Relaxed structures from a DFT study of these cases:
- an O vacancy with 2 N in place of 2 O beside it near the interface of amorphous HfO2 on amorphous InGa3Zn2O8
- an O vacancy near the interface of amorphous HfO2 on amorphous InGa3Zn2O8

They can include metastable forms and reference structures, such as a clean host or a free molecule. Learned potentials proposed many of the starting structures, and made any amorphous part.

A periodic cell (Ga30Hf40In10N2O157Zn20, charge +3, net moment 1 μB), relaxed in r2SCAN:
259
Lattice="11 0 0 0 11 0 0 0 25.96" pbc="T T T"
O 6.317 8.344 -0.002
Ga 0.861 4.806 0.241
O 0.619 1.29 0.33
Ga 1.822 9.293 0.526
O 4.52 5.7 0.718
O 4.325 10.963 0.661
O 0.637 7.915 0.763
O 3.48 8.431 0.899
Zn 4.764 1.875 0.962
O 10.262 5.78 0.974
In 9.676 2.437 1.052
O 7.663 9.929 1.351
O 1.835 5.483 1.718
O 7.186 5.845 1.7
Zn 7.25 0.819 1.762
Zn 7.088 7.93 1.777
In 9.766 9.822 1.818
O 0.997 10.312 1.876
Ga 1.376 1.286 2.071
O 3.137 2.023 2.133
Zn 5.716 4.564 2.088
Ga 4.536 9.742 2.087
O 6.178 2.597 2.165
O 0.57 3.033 2.325
Ga 0.485 6.745 2.29
O 9.073 7.773 2.295
O 9.309 0.857 2.441
In 3.452 6.775 2.43
Ga 8.884 5.563 2.53
O 8.864 3.685 2.558
Zn 2.651 3.831 2.692
O 5.254 8.046 2.85
O 5.768 0.03 3.049
O 1.668 7.836 3.197
O 4.254 4.928 3.384
O 3.323 10.153 3.414
Zn 4.024 0.998 3.624
Zn 7.52 2.855 3.633
O 10.552 5.767 3.58
Ga 1.491 9.664 3.663
Ga 0.182 4.048 3.852
O 1.15 0.741 3.978
O 10.289 9.641 3.995
O 8.105 6.069 4.271
In 10.052 0.809 4.442
In 9.027 7.95 4.438
O 1.906 4.314 4.532
Ga 6.71 10.627 4.559
Ga 5.454 7.8 4.703
O 7.074 8.855 4.757
O 7.987 0.984 4.943
O 3.514 6.986 4.856
O 10.261 2.933 4.989
O 6.573 3.603 5.094
Ga 3.475 5.109 5.125
O 3.652 1.921 5.232
Ga 7.251 5.203 5.612
O 1.698 9.498 5.574
O 5.825 6.348 5.791
In 1.909 1.013 5.953
Zn 5.153 2.652 6.012
O 5.906 0.257 6.107
Ga 2.789 8.139 6.096
O 9.865 7.811 6.34
O 4.582 8.778 6.351
O 10.725 0.315 6.473
Zn 10.985 9.351 6.515
Ga 7.539 1.179 6.799
Ga 10.555 3.251 6.756
O 3.537 4.732 6.975
O 10.964 4.992 7.164
O 8.196 5.169 7.237
Ga 4.768 10.405 7.234
O 1.135 2.453 7.283
Ga 9.653 6.31 7.33
Zn 5.601 7.362 7.384
O 3.07 0.06 7.5
O 9.094 2.348 7.541
O 6.328 2.395 7.534
Zn 1.758 5.428 7.583
O 2.058 7.431 7.64
O 8.311 10.818 7.873
Ga 9.979 0.68 8.189
O 7.182 7.872 8.325
O 0.454 9.801 8.508
In 7.674 3.589 8.745
Ga 4.249 4.727 8.802
Zn 1.98 2.399 8.931
O 4.533 6.746 8.87
O 5.66 10.557 8.861
O 10.184 6.845 9.041
Ga 7.442 9.581 8.991
Ga 2.212 10.302 8.954
Zn 5.441 1.631 9.181
O 3.887 2.88 9.229
O 6.041 4.742 9.416
Ga 2.817 7.415 9.412
O 2.487 5.532 9.619
Ga 10.72 8.55 9.637
O 3.475 9.164 9.683
O 10.385 1.223 9.849
In 6.395 6.756 9.991
O 7.191 1.994 10.059
O 9.056 9.222 10.095
O 2.065 0.641 10.15
O 8.943 4.153 10.378
Ga 9.741 5.837 10.489
O 1.451 3.173 10.639
O 1.169 8.024 10.666
O 6.59 8.998 10.71
Ga 4.929 9.982 10.739
Zn 0.44 0.192 11.2
O 4.959 0.897 11.184
In 10.454 2.903 11.188
O 8.23 6.601 11.229
Ga 1.971 4.912 11.347
In 3.194 2.049 11.395
O 0.06 5.157 11.518
Ga 8.287 8.491 11.611
Ga 6.551 1.92 11.736
O 5.415 6.545 11.812
O 3.558 4.064 11.908
O 10.628 9.729 12.189
Zn 7.969 4.546 12.305
Ga 5.106 4.853 12.335
O 4.479 9.338 12.429
Ga 0.733 8.221 12.534
O 10.571 1.405 12.625
O 7.393 0.617 12.766
N 6.368 3.546 12.765
O 1.976 6.331 12.762
O 2.364 0.886 12.921
Zn 5.835 8.098 12.971
Zn 9.335 10.932 13.1
O 10.336 7.202 13.219
O 7.712 8.505 13.315
O 1.151 3.611 13.369
Zn 3.175 10.212 13.44
O 9.379 4.318 13.535
Hf 0.166 5.349 13.694
O 1.822 8.623 14.028
Hf 1.059 1.822 14.142
N 4.625 5.581 14.319
O 5.025 6.88 14.516
Zn 8.941 7.479 14.539
Hf 2.903 6.916 14.57
Hf 6.825 0.67 14.66
O 5.071 1.781 14.903
O 8.608 10.768 15.021
Hf 5.954 3.724 15.072
O 10.328 2.306 15.242
O 0.483 10.982 15.207
O 7.583 2.461 15.297
O 1.628 5.596 15.25
O 3.152 10.38 15.328
O 7.304 5.107 15.528
O 10.111 5.739 15.532
O 5.763 10.18 15.483
Hf 9.106 3.947 15.684
O 2.376 2.117 15.767
Hf 9.858 0.651 16.231
O 8.074 7.876 16.169
Hf 1.49 9.53 16.228
Hf 4.057 0.784 16.386
O 2.776 7.779 16.496
O 0.018 7.968 16.625
Hf 6.393 8.838 16.798
O 0.012 3.908 17.038
O 5.43 3.872 16.99
Hf 0.625 6.039 16.989
O 5.475 7.096 17.363
Hf 1.831 3.022 17.464
O 5.752 1.002 17.613
O 8.466 4.188 17.599
O 10.514 10.245 17.582
Hf 6.875 5.552 17.706
O 2.545 10.422 17.702
Hf 9.324 8.397 17.782
O 9.357 1.643 17.932
O 7.764 9.786 17.942
O 2.209 4.964 17.959
O 3.467 1.981 18.116
Hf 3.711 7.983 18.427
O 5.186 9.451 18.35
O 0.887 1.683 18.578
O 8.224 6.825 18.627
Hf 5.335 2.807 18.799
O 10.709 5.755 18.811
Hf 9.99 3.525 18.857
O 1.68 7.594 18.989
Hf 10.098 0.327 19.337
O 6.091 4.745 19.342
Hf 6.437 10.93 19.376
Hf 2.712 0.443 19.493
O 3.855 6.417 19.642
O 10.144 8.408 19.608
O 6.963 2.049 19.763
Hf 1.755 5.666 19.904
O 4.669 0.88 20.092
O 0.763 3.868 20.146
O 3.203 9.411 20.111
O 8.832 4.46 20.187
O 0.844 10.717 20.193
O 8.385 10.797 20.243
O 4.285 3.396 20.448
Hf 9.441 6.435 20.429
O 9.872 2.045 20.482
Hf 0.997 8.732 20.618
O 6.185 9.76 21.082
O 2.362 1.681 21.152
Hf 4.751 5.283 21.181
O 0.403 6.722 21.245
Hf 7.637 3.206 21.313
O 8.075 7.649 21.307
Hf 0.557 2.364 21.55
O 2.654 5.543 21.703
O 6.648 4.851 21.95
Hf 4.378 9.009 21.895
Hf 8.164 9.582 21.89
Hf 4.232 2 22.05
O 5.318 7.146 22.008
O 10.336 9.476 21.965
O 2.307 8.347 22.189
O 9.141 5.633 22.396
O 6.247 2.095 22.492
O 4.14 10.935 22.521
O 4.251 3.966 22.904
Hf 7.265 6.623 22.93
O 8.698 2.814 22.978
O 0.486 3.545 23.109
Hf 1.623 6.665 23.107
O 0.448 0.952 23.205
O 8.727 10.73 23.548
O 7.321 8.615 23.558
Hf 10.729 10.143 23.791
Hf 9.621 4.411 23.938
O 0.303 8.146 23.952
O 4.326 8.895 24.008
O 3.191 1.708 24.057
Hf 7.116 2.142 24.417
O 3.132 6.325 24.381
O 5.831 5.917 24.459
O 6.071 0.254 24.636
O 0.322 5.756 24.553
Hf 3.926 10.832 24.562
Hf 1.271 2.188 24.656
O 8.558 6.364 24.684
Hf 4.148 4.445 24.807
O 1.914 10.231 24.92
O 8.063 3.815 25.177
Hf 7.513 9.946 25.188
Hf 4.672 7.416 25.346
O 5.439 2.962 25.388
Hf 10.195 7.329 25.42
O 10.684 3.46 25.513
O 2.333 3.812 25.494
O 9.638 9.377 25.561
Zn 7.203 5.408 25.814
O 8.171 1.181 25.898

A periodic cell (Ga30Hf40In10N2O157Zn20, charge +2, net moment 2 μB), relaxed in r2SCAN:
259
Lattice="11 0 0 0 11 0 0 0 25.96" pbc="T T T"
Ga 0.83 4.814 0.215
O 0.622 1.28 0.313
Ga 1.816 9.296 0.522
O 4.5 5.716 0.69
O 4.305 10.955 0.651
O 0.622 7.922 0.753
O 3.473 8.438 0.906
Zn 4.75 1.862 0.969
O 10.232 5.777 0.952
In 9.666 2.441 1.063
O 7.654 9.944 1.336
O 1.817 5.5 1.672
O 7.171 5.859 1.675
Zn 7.254 0.835 1.758
Zn 7.071 7.953 1.792
In 9.762 9.82 1.815
O 0.995 10.308 1.871
Ga 1.371 1.269 2.071
O 3.127 2.013 2.135
Zn 5.729 4.557 2.061
Ga 4.534 9.755 2.104
O 6.171 2.593 2.153
O 0.532 3.013 2.29
Ga 0.47 6.742 2.276
O 9.072 7.787 2.267
O 9.323 0.842 2.428
In 3.455 6.797 2.431
Ga 8.854 5.545 2.518
O 8.815 3.668 2.575
Zn 2.63 3.839 2.592
O 5.26 8.06 2.88
O 5.762 0.039 3.03
O 1.656 7.828 3.186
O 4.244 4.929 3.293
O 3.318 10.177 3.414
O 10.525 5.756 3.554
Zn 4.05 1.033 3.667
Zn 7.45 2.853 3.686
Ga 1.499 9.657 3.668
Ga 0.161 4.032 3.822
O 1.151 0.722 3.981
O 10.304 9.627 3.992
O 8.06 6.08 4.226
In 10.052 0.801 4.441
O 1.895 4.302 4.415
In 9.042 7.928 4.423
Ga 6.714 10.617 4.527
O 7.109 8.854 4.715
O 3.55 6.975 4.814
Ga 5.496 7.79 4.765
O 7.963 1.01 4.882
O 10.28 2.91 4.975
Ga 3.456 5.09 5.011
O 6.504 3.627 5.135
O 3.705 1.869 5.305
Ga 7.268 5.205 5.609
O 1.746 9.447 5.577
O 5.889 6.379 5.877
In 1.955 0.966 5.957
O 5.931 0.167 6.098
Ga 2.825 8.078 6.111
Zn 4.928 2.997 6.251
O 9.915 7.763 6.302
O 10.743 0.268 6.446
O 4.617 8.675 6.429
Zn 0.014 9.316 6.477
Ga 7.467 1.188 6.73
Ga 10.594 3.235 6.743
O 3.698 4.586 6.759
O 0.14 4.956 7.059
O 8.329 5.116 7.151
Ga 4.805 10.335 7.232
O 1.165 2.409 7.282
Ga 9.811 6.23 7.273
O 3.123 0.019 7.521
O 9.1 2.31 7.453
O 6.319 2.402 7.538
Zn 1.992 5.222 7.57
Zn 5.466 7.131 7.572
O 2.247 7.262 7.657
O 8.269 10.789 7.783
Ga 9.911 0.658 8.099
O 7.116 7.756 8.368
O 0.59 9.678 8.428
In 7.748 3.596 8.679
Zn 1.971 2.31 8.944
Ga 7.478 9.48 8.912
O 5.712 10.483 8.857
O 10.314 6.804 8.968
Ga 2.29 10.214 8.957
Zn 5.555 1.542 9.157
O 3.922 2.743 9.206
O 4.597 6.596 9.276
Ga 4.347 4.568 9.541
Ga 2.826 7.307 9.496
Ga 10.768 8.496 9.541
O 6.224 4.696 9.591
O 2.454 5.396 9.618
O 10.435 1.147 9.738
O 3.54 9.068 9.681
O 9.343 4.155 9.936
O 7.338 1.994 10.027
O 9.131 9.258 9.955
O 2.083 0.533 10.181
In 6.564 6.71 10.196
Ga 9.854 5.82 10.451
O 1.473 3.074 10.678
O 1.185 8.029 10.688
O 6.696 8.947 10.723
Ga 5.027 9.901 10.712
Zn 0.393 0.136 11.122
O 5.062 0.846 11.121
In 10.39 2.819 11.058
O 8.469 6.736 11.191
In 3.273 1.935 11.349
Ga 1.982 4.776 11.402
O 3.918 4.059 11.472
O 0.194 5.347 11.577
Ga 8.457 8.61 11.585
Ga 6.666 1.852 11.672
O 10.513 9.705 12.15
O 6.005 6.263 12.282
O 4.599 9.336 12.413
O 10.627 1.402 12.54
Ga 0.743 8.332 12.509
O 2.787 6.234 12.551
O 7.488 0.534 12.675
Ga 4.465 5.33 12.689
O 2.492 0.93 12.984
N 6.359 3.174 13.019
Zn 7.414 4.94 13.009
Zn 9.352 10.976 13.13
O 1.3 3.726 13.227
Zn 5.964 8.191 13.218
O 10.535 7.229 13.328
O 7.894 8.556 13.307
O 9.249 4.395 13.427
Zn 3.299 10.201 13.459
Hf 0.05 5.305 13.684
O 1.937 8.587 13.896
Hf 1.112 1.922 14.096
Hf 6.788 0.793 14.547
N 4.319 5.119 14.569
Zn 9.066 7.564 14.582
Hf 3.118 7.006 14.658
O 5.01 7.766 14.889
O 8.554 10.829 14.987
O 10.301 2.458 15.085
O 7.185 5 15.143
O 1.548 5.78 15.108
O 0.429 0.082 15.182
O 4.983 1.714 15.161
Hf 5.69 3.638 15.248
O 3.094 10.347 15.345
O 7.595 2.381 15.434
O 10.033 5.746 15.519
O 5.823 10.328 15.463
Hf 8.961 3.987 15.617
O 2.187 2.394 15.697
Hf 9.77 0.822 16.131
O 7.998 7.813 16.141
Hf 1.39 9.573 16.189
Hf 6.171 8.617 16.483
Hf 4.27 0.363 16.609
O 2.611 7.747 16.561
O 10.89 8.037 16.598
Hf 0.616 6.114 16.905
O 0.027 3.948 17.041
O 5.518 3.938 17.196
Hf 1.849 3.069 17.465
O 8.396 4.339 17.521
O 10.247 10.342 17.519
O 5.414 7.079 17.608
O 5.919 1.068 17.719
O 2.31 10.399 17.728
Hf 9.139 8.468 17.79
O 4.82 9.632 17.799
O 9.367 1.801 17.875
O 2.2 5.035 17.923
O 7.454 9.617 17.942
O 3.49 1.873 18.022
Hf 6.788 5.564 17.976
Hf 3.593 8.015 18.44
O 0.907 1.693 18.606
O 8.171 6.864 18.71
Hf 9.969 3.639 18.81
O 10.691 5.787 18.788
Hf 5.301 2.746 18.886
O 1.614 7.627 19.013
Hf 10.13 0.448 19.255
Hf 6.51 10.939 19.327
Hf 2.664 0.471 19.486
O 6.064 4.734 19.566
O 10.099 8.416 19.574
O 3.775 6.437 19.704
O 6.958 2.056 19.853
Hf 1.72 5.696 19.887
O 4.646 0.89 20.07
O 0.742 3.892 20.123
O 8.751 4.525 20.123
O 3.258 9.435 20.059
O 0.794 10.727 20.186
O 8.429 10.789 20.152
Hf 9.429 6.468 20.414
O 9.83 2.127 20.457
O 4.177 3.396 20.462
Hf 0.901 8.75 20.614
O 6.17 9.731 20.988
O 2.321 1.658 21.163
Hf 4.677 5.282 21.249
Hf 7.626 3.274 21.338
O 0.363 6.746 21.253
O 8.077 7.668 21.334
Hf 0.521 2.393 21.527
O 2.579 5.527 21.724
Hf 4.361 9.018 21.872
Hf 8.147 9.605 21.863
O 6.593 4.862 22.048
O 5.29 7.158 22.004
O 10.298 9.465 21.967
Hf 4.201 2 22.061
O 2.287 8.37 22.143
O 9.099 5.594 22.368
O 6.21 2.132 22.506
O 4.156 10.936 22.512
O 4.2 3.969 22.928
Hf 7.238 6.641 22.927
O 8.676 2.812 22.989
O 0.45 3.551 23.097
Hf 1.605 6.695 23.101
O 0.415 0.959 23.189
O 7.268 8.663 23.527
O 8.706 10.745 23.525
Hf 10.702 10.156 23.789
Hf 9.595 4.42 23.932
O 0.284 8.163 23.949
O 3.16 1.694 24.04
O 4.298 8.901 23.995
Hf 7.084 2.168 24.421
O 3.108 6.347 24.376
O 0.295 5.767 24.534
O 5.806 5.95 24.453
O 6.051 0.275 24.638
Hf 1.244 2.186 24.641
Hf 3.908 10.831 24.559
O 8.539 6.404 24.656
Hf 4.12 4.47 24.833
O 1.899 10.223 24.909
O 8.03 3.849 25.166
Hf 7.494 9.965 25.176
Hf 4.657 7.439 25.344
O 5.404 2.977 25.398
Hf 10.176 7.343 25.418
O 10.658 3.455 25.501
O 2.307 3.811 25.485
O 9.619 9.392 25.544
Zn 7.182 5.449 25.792
O 8.161 1.203 25.886
O 6.31 8.356 25.95

A periodic cell (Ga30Hf40In10N2O157Zn20), relaxed in r2SCAN:
259
Lattice="11 0 0 0 11 0 0 0 25.96" pbc="T T T"
Ga 0.842 4.827 0.191
O 0.624 1.289 0.32
Ga 1.818 9.301 0.522
O 4.504 5.725 0.694
O 4.306 10.959 0.654
O 0.611 7.938 0.761
O 3.472 8.439 0.906
Zn 4.749 1.866 0.96
O 10.239 5.786 0.95
In 9.676 2.444 1.067
O 7.652 9.947 1.338
O 1.819 5.502 1.66
O 7.17 5.857 1.675
Zn 7.258 0.84 1.755
Zn 7.065 7.953 1.793
In 9.761 9.819 1.812
O 1.001 10.311 1.876
Zn 5.717 4.558 2.036
Ga 1.373 1.268 2.076
O 3.128 2.014 2.138
Ga 4.534 9.758 2.103
O 6.17 2.596 2.153
O 0.533 3.007 2.306
Ga 0.474 6.739 2.269
O 9.06 7.784 2.273
O 9.329 0.843 2.434
In 3.463 6.795 2.427
Ga 8.853 5.551 2.518
O 8.816 3.672 2.58
Zn 2.622 3.842 2.584
O 5.261 8.066 2.886
O 5.763 0.043 3.031
O 1.661 7.824 3.179
O 4.243 4.922 3.287
O 3.319 10.179 3.417
O 10.527 5.757 3.552
Zn 4.052 1.036 3.675
Zn 7.441 2.865 3.69
Ga 1.498 9.652 3.673
Ga 0.156 4.031 3.833
O 1.155 0.721 3.989
O 10.304 9.626 3.978
O 8.062 6.078 4.23
O 1.894 4.308 4.405
In 9.046 7.926 4.427
In 10.055 0.795 4.452
Ga 6.716 10.616 4.526
O 7.114 8.853 4.711
O 3.553 6.971 4.809
Ga 5.496 7.792 4.777
O 7.968 1.003 4.889
O 10.282 2.907 4.987
Ga 3.46 5.084 5.007
O 6.5 3.629 5.145
O 3.707 1.883 5.308
Ga 7.27 5.204 5.619
O 1.734 9.424 5.572
O 5.892 6.38 5.885
In 1.954 0.983 5.966
O 5.93 0.157 6.095
Ga 2.827 8.07 6.114
Zn 4.926 2.993 6.295
O 9.917 7.766 6.301
O 4.619 8.67 6.421
O 10.752 0.262 6.455
Zn 0.026 9.307 6.518
Ga 7.473 1.165 6.744
Ga 10.585 3.239 6.761
O 3.695 4.59 6.75
O 0.138 4.964 7.039
O 8.348 5.106 7.143
Ga 4.809 10.326 7.24
O 1.165 2.421 7.288
Ga 9.814 6.239 7.288
O 9.101 2.294 7.457
O 6.331 2.376 7.546
O 3.113 10.993 7.494
Zn 1.986 5.226 7.583
Zn 5.45 7.109 7.592
O 2.241 7.266 7.655
O 8.282 10.772 7.791
Ga 9.922 0.648 8.125
O 7.108 7.738 8.363
O 0.574 9.683 8.456
In 7.748 3.585 8.69
O 5.725 10.477 8.848
Ga 7.466 9.458 8.919
Zn 1.979 2.309 8.958
O 10.333 6.825 8.969
Ga 2.29 10.215 8.954
O 3.927 2.746 9.144
Zn 5.56 1.548 9.2
O 4.564 6.596 9.287
Ga 4.322 4.562 9.526
O 6.199 4.712 9.497
Ga 2.794 7.304 9.524
O 2.417 5.386 9.596
Ga 10.761 8.516 9.604
O 3.541 9.068 9.655
O 10.452 1.157 9.751
O 9.375 4.144 9.889
O 9.11 9.263 9.981
O 7.301 2.053 10.084
O 2.112 0.55 10.158
In 6.534 6.681 10.217
Ga 9.858 5.812 10.435
O 1.487 3.061 10.687
O 1.206 7.994 10.687
O 6.669 8.918 10.709
Ga 5.016 9.9 10.723
O 5.05 0.826 11.103
In 10.406 2.843 11.089
O 8.464 6.727 11.133
Zn 0.455 0.173 11.153
In 3.291 1.937 11.387
O 3.895 4.055 11.416
Ga 1.98 4.774 11.413
O 0.159 5.275 11.575
Ga 8.404 8.576 11.584
Ga 6.661 1.889 11.755
O 10.597 9.699 12.113
O 6.01 6.174 12.271
O 4.577 9.277 12.391
O 10.635 1.405 12.546
O 2.77 6.234 12.505
Ga 0.78 8.308 12.534
O 7.5 0.463 12.614
Ga 4.459 5.23 12.724
O 2.482 0.878 12.969
Zn 7.374 4.754 13.052
Zn 9.362 10.935 13.075
N 6.364 3.019 13.214
O 1.298 3.709 13.228
Zn 5.937 8.119 13.217
O 10.536 7.203 13.299
O 7.871 8.452 13.299
O 9.238 4.388 13.48
Zn 3.315 10.146 13.479
Hf 0.039 5.282 13.703
O 1.941 8.581 13.935
Hf 1.126 1.9 14.122
Hf 6.855 0.949 14.495
N 4.226 5.108 14.548
Zn 9.051 7.507 14.588
Hf 3.168 6.882 14.653
O 4.97 7.893 14.898
O 8.583 10.777 14.88
O 10.4 2.505 15.106
Hf 5.55 3.764 15.124
O 1.493 5.784 15.116
O 0.405 0.089 15.202
O 5.016 1.778 15.201
O 7.201 4.96 15.281
O 3.11 10.379 15.363
O 10.013 5.775 15.55
O 5.887 10.453 15.453
O 7.908 2.164 15.654
O 2.24 2.355 15.706
Hf 8.978 3.974 15.675
Hf 9.667 0.874 16.086
O 7.959 7.838 16.138
Hf 1.401 9.557 16.116
Hf 6.136 8.696 16.434
Hf 4.323 0.455 16.537
O 2.585 7.685 16.561
O 10.873 8.073 16.61
Hf 0.631 6.165 16.907
O 0.044 3.973 17.062
O 5.491 3.943 17.163
Hf 1.856 3.073 17.448
O 10.074 10.382 17.517
O 8.423 4.348 17.58
O 5.396 7.129 17.576
O 5.931 1.095 17.749
Hf 6.766 5.576 17.845
Hf 9.09 8.49 17.776
O 4.777 9.678 17.763
O 2.199 10.294 17.766
O 9.425 1.847 17.91
O 2.215 5.029 17.939
O 3.495 1.865 18.023
O 7.398 9.614 17.981
Hf 3.584 8.049 18.386
O 0.945 1.7 18.633
O 8.167 6.851 18.692
Hf 5.315 2.785 18.841
Hf 9.986 3.657 18.827
O 10.709 5.795 18.809
O 1.607 7.623 19.014
Hf 10.124 0.461 19.233
Hf 6.499 10.96 19.332
Hf 2.658 0.455 19.444
O 6.064 4.787 19.495
O 10.088 8.428 19.566
O 3.78 6.476 19.694
O 6.957 2.086 19.859
Hf 1.73 5.705 19.876
O 4.644 0.897 20.083
O 3.26 9.44 20.063
O 0.758 3.903 20.16
O 8.78 4.53 20.168
O 0.781 10.742 20.203
O 8.42 10.813 20.167
O 4.189 3.415 20.437
Hf 9.419 6.483 20.386
O 9.829 2.132 20.483
Hf 0.894 8.758 20.583
O 6.167 9.737 21.002
O 2.336 1.638 21.158
Hf 4.7 5.304 21.184
Hf 7.648 3.27 21.329
O 0.359 6.761 21.26
O 8.067 7.678 21.331
Hf 0.538 2.383 21.508
O 2.599 5.55 21.717
Hf 4.358 9.022 21.852
Hf 8.14 9.614 21.852
Hf 4.214 1.995 22.014
O 6.602 4.872 22.012
O 5.294 7.166 22.008
O 10.283 9.464 21.971
O 2.277 8.391 22.143
O 9.099 5.619 22.392
O 6.22 2.131 22.517
O 4.167 10.937 22.517
O 4.21 3.968 22.901
Hf 7.238 6.645 22.916
O 8.679 2.81 23.003
O 0.449 3.533 23.1
Hf 1.609 6.713 23.073
O 0.421 0.951 23.198
O 7.268 8.666 23.532
O 8.696 10.754 23.53
Hf 10.691 10.159 23.778
Hf 9.604 4.419 23.92
O 3.163 1.699 24.041
O 0.29 8.174 23.956
O 4.294 8.904 23.995
Hf 7.09 2.175 24.417
O 5.801 5.946 24.448
O 3.103 6.347 24.376
O 0.298 5.775 24.523
Hf 1.248 2.185 24.635
Hf 3.912 10.838 24.55
O 6.055 0.281 24.653
O 8.529 6.429 24.672
Hf 4.122 4.468 24.789
O 1.909 10.232 24.917
O 8.032 3.863 25.16
Hf 7.491 9.959 25.171
Hf 4.651 7.437 25.332
O 5.407 2.989 25.399
Hf 10.178 7.346 25.409
O 10.663 3.465 25.508
O 2.314 3.815 25.474
O 9.614 9.395 25.547
Zn 7.181 5.46 25.788
O 8.169 1.219 25.896
O 6.303 8.355 25.955
